Relaxed point defects in Cd5TeSe4 (P3m1)

Each is one defect in a periodic cell, named by the atoms that it adds and removes. Nearby atoms may have rearranged, and its site needn't be the most stable one. Unless it was free, the lattice is the bulk crystal's, which may come from another functional.

One interstitial Ca atom (CaCd40Se32Te8, charge +2), relaxed in r2SCAN+rVV10:
81
Lattice="8.7477 0 0 4.3739 7.5757 0 0 0 35.7115" pbc="T T T"
Cd 4.406 0.039 0.021
Cd 2.225 3.812 0.006
Cd 8.751 0.026 0.055
Se 10.935 6.317 0.787
Se 4.342 2.518 0.89
Se 8.859 2.5 0.926
Se 6.577 6.451 0.928
Cd 6.618 3.843 1.079
Cd 10.896 6.281 3.485
Cd 4.255 2.451 3.598
Cd 8.826 2.456 3.638
Cd 6.541 6.409 3.641
Se 6.552 3.783 4.144
Se 10.933 3.824 4.404
Se 13.058 7.54 4.376
Se 8.782 7.551 4.398
Cd 6.583 3.81 6.921
Cd 0.021 0.025 7.061
Cd 4.422 0.022 7.083
Cd 2.221 3.836 7.088
Se 4.411 2.553 7.787
Se 8.742 2.556 7.766
Se 6.578 6.303 7.759
Se 10.959 6.335 7.862
Cd 8.707 2.507 10.446
Cd 6.53 6.279 10.44
Cd 4.361 2.509 10.464
Cd 10.906 6.29 10.525
Se 2.172 3.761 11.257
Se 6.551 3.782 11.272
Se 4.373 7.573 11.257
Se 8.718 7.571 11.258
Cd 0.039 0.032 13.907
Cd 4.399 0.034 13.908
Cd 2.22 3.809 13.908
Cd 6.599 3.822 13.92
Se 4.395 2.543 14.738
Se 8.766 2.539 14.744
Se 6.578 6.332 14.746
Se 10.952 6.328 14.719
Cd 10.895 6.279 17.346
Cd 4.33 2.49 17.365
Cd 8.707 2.49 17.37
Cd 6.518 6.28 17.372
Se 6.536 3.767 18.219
Se 10.911 3.772 18.217
Se 8.728 7.555 18.216
Se 13.094 7.554 18.222
Cd 0.032 0.03 20.827
Cd 4.418 0.029 20.821
Cd 2.226 3.822 20.822
Cd 6.599 3.819 20.822
Se 4.394 2.539 21.707
Se 8.767 2.541 21.707
Se 6.581 6.329 21.703
Se 10.952 6.326 21.719
Cd 4.321 2.476 24.282
Cd 8.696 2.477 24.284
Cd 6.506 6.27 24.278
Cd 10.873 6.26 24.299
Te 10.901 3.742 25.474
Te 6.525 3.759 25.475
Te 8.699 7.546 25.474
Te 13.086 7.542 25.462
Cd 6.607 3.814 28.193
Cd 2.231 3.858 28.201
Cd 13.07 7.532 28.192
Cd 8.835 7.561 28.2
Se 8.747 2.5 29.247
Se 10.934 6.302 29.182
Se 4.387 2.514 29.262
Se 6.548 6.301 29.27
Ca 2.198 1.257 30.696
Cd 10.936 6.316 31.803
Cd 8.406 2.702 31.928
Cd 4.695 2.686 31.977
Cd 6.506 5.919 31.967
Te 4.316 0.016 32.827
Te 2.194 3.731 32.809
Te 0.049 0.049 32.87
Te 6.581 3.777 33.588

One interstitial Ca atom (CaCd40Se32Te8), relaxed in r2SCAN+rVV10:
81
Lattice="8.7477 0 0 4.3739 7.5757 0 0 0 35.7115" pbc="T T T"
Cd 4.447 0.092 0.013
Cd 2.303 3.885 0.018
Cd 0.116 0.106 0.085
Cd 6.68 3.876 0.137
Se 11.005 6.403 0.848
Se 4.456 2.594 0.883
Se 6.643 6.392 0.93
Se 8.888 2.604 0.959
Cd 4.375 2.551 3.53
Cd 10.936 6.351 3.498
Cd 8.79 2.549 3.582
Cd 6.564 6.335 3.565
Se 4.4 0.042 4.365
Se 8.761 0.029 4.38
Se 6.589 3.813 4.366
Se 2.232 3.856 4.38
Cd 0.066 0.082 7.016
Cd 4.439 0.081 7.003
Cd 2.263 3.886 7.017
Cd 6.625 3.865 7.004
Se 4.424 2.59 7.842
Se 8.804 2.598 7.833
Se 6.612 6.377 7.839
Se 10.981 6.392 7.852
Cd 4.353 2.525 10.477
Cd 8.725 2.527 10.469
Cd 6.538 6.314 10.477
Cd 10.907 6.318 10.485
Se 4.364 0.016 11.316
Se 8.741 0.017 11.304
Se 6.556 3.802 11.305
Se 10.929 3.803 11.302
Cd 0.037 0.047 13.941
Cd 2.231 3.835 13.937
Cd 6.605 3.831 13.942
Cd 4.418 0.048 13.954
Se 4.398 2.561 14.778
Se 8.777 2.557 14.773
Se 6.584 6.344 14.764
Se 10.962 6.341 14.786
Cd 4.325 2.503 17.416
Cd 8.727 2.495 17.409
Cd 6.52 6.28 17.399
Cd 10.907 6.264 17.425
Se 6.547 3.769 18.226
Se 8.726 7.556 18.217
Se 13.109 7.561 18.247
Se 10.913 3.764 18.299
Cd 4.388 0.011 20.847
Cd 0.051 0.034 20.886
Cd 6.615 3.792 20.857
Cd 2.219 3.791 20.955
Se 4.424 2.509 21.703
Se 6.581 6.296 21.727
Se 10.947 6.341 21.667
Se 8.749 2.523 21.774
Cd 4.422 2.435 24.328
Cd 6.567 6.218 24.346
Cd 10.879 6.364 24.284
Cd 8.653 2.475 24.422
Te 2.2 3.783 25.219
Te 4.383 7.505 25.458
Te 8.713 7.54 25.546
Te 6.52 3.764 25.636
Cd 2.265 3.719 27.983
Cd 13.044 7.469 28.237
Cd 8.776 7.551 28.376
Cd 6.571 3.827 28.465
Se 8.864 2.487 28.999
Se 10.888 6.126 29.101
Se 4.249 2.512 29.3
Se 6.486 6.354 29.414
Cd 6.887 1.449 30.647
Ca 1.99 1.462 30.904
Cd 10.878 6.308 31.811
Cd 4.765 2.719 32.217
Cd 6.265 5.894 32.31
Te 4.236 0.006 32.904
Te 2.332 3.8 32.898
Te 8.723 0.203 32.963
Te 7.225 3.486 33.132

One interstitial Ca atom (CaCd40Se32Te8, charge +1, atomic moments summing to 0.5 μB), loosely relaxed in r2SCAN+rVV10:
81
Lattice="8.7477 0 0 4.3739 7.5757 0 0 0 35.7115" pbc="T T T"
Cd 4.415 0.051 0.038
Cd 0.069 0.097 0.137
Cd 2.298 3.874 0.078
Cd 6.651 3.808 0.184
Se 10.978 6.39 0.849
Se 4.433 2.55 0.882
Se 6.603 6.347 0.863
Se 8.868 2.589 0.952
Cd 6.571 6.333 3.543
Cd 10.939 6.341 3.535
Cd 4.393 2.541 3.566
Cd 8.787 2.541 3.616
Se 4.395 0.028 4.345
Se 6.594 3.821 4.344
Se 0.024 0.016 4.352
Se 2.237 3.839 4.358
Cd 0.065 0.065 7.016
Cd 4.434 0.068 7.011
Cd 2.259 3.866 7.022
Cd 6.624 3.858 7.01
Se 4.426 2.579 7.82
Se 8.801 2.582 7.81
Se 6.61 6.367 7.821
Se 10.981 6.377 7.823
Cd 4.362 2.527 10.471
Cd 8.736 2.53 10.462
Cd 6.548 6.316 10.473
Cd 10.921 6.32 10.473
Se 4.374 0.016 11.293
Se 8.751 0.019 11.286
Se 6.565 3.803 11.288
Se 10.937 3.805 11.285
Cd 0.043 0.045 13.926
Cd 4.417 0.044 13.934
Cd 2.229 3.833 13.924
Cd 6.606 3.833 13.929
Se 4.4 2.559 14.759
Se 8.776 2.556 14.764
Se 6.586 6.344 14.764
Se 10.964 6.343 14.765
Cd 4.336 2.5 17.387
Cd 8.717 2.491 17.392
Cd 6.518 6.282 17.392
Cd 10.906 6.281 17.395
Se 6.545 3.769 18.237
Se 8.729 7.561 18.222
Se 10.917 3.771 18.25
Se 13.104 7.561 18.258
Cd 4.41 0.027 20.835
Cd 0.04 0.035 20.882
Cd 2.228 3.81 20.872
Cd 6.609 3.801 20.853
Se 4.402 2.528 21.727
Se 6.592 6.314 21.713
Se 10.944 6.328 21.714
Se 8.769 2.542 21.757
Cd 4.318 2.46 24.324
Cd 6.584 6.243 24.306
Cd 10.851 6.267 24.31
Cd 8.681 2.489 24.366
Te 4.365 7.5 25.387
Te 6.503 3.759 25.538
Te 10.91 3.759 25.465
Te 8.719 7.552 25.561
Cd 4.361 7.503 28.123
Cd 2.34 3.835 28.223
Cd 4.408 0.009 28.333
Cd 6.596 3.891 28.297
Se 8.807 2.484 29.042
Se 10.946 6.3 29.211
Se 4.399 2.514 29.426
Se 6.509 6.371 29.359
Cd 7.023 1.524 30.848
Ca 2.024 1.44 30.882
Cd 10.872 6.246 31.9
Cd 6.282 5.893 32.15
Cd 4.66 2.749 32.349
Te 8.731 0.143 32.937
Te 2.205 3.741 32.943
Te 8.612 7.574 32.886
Te 7.16 3.507 33.085
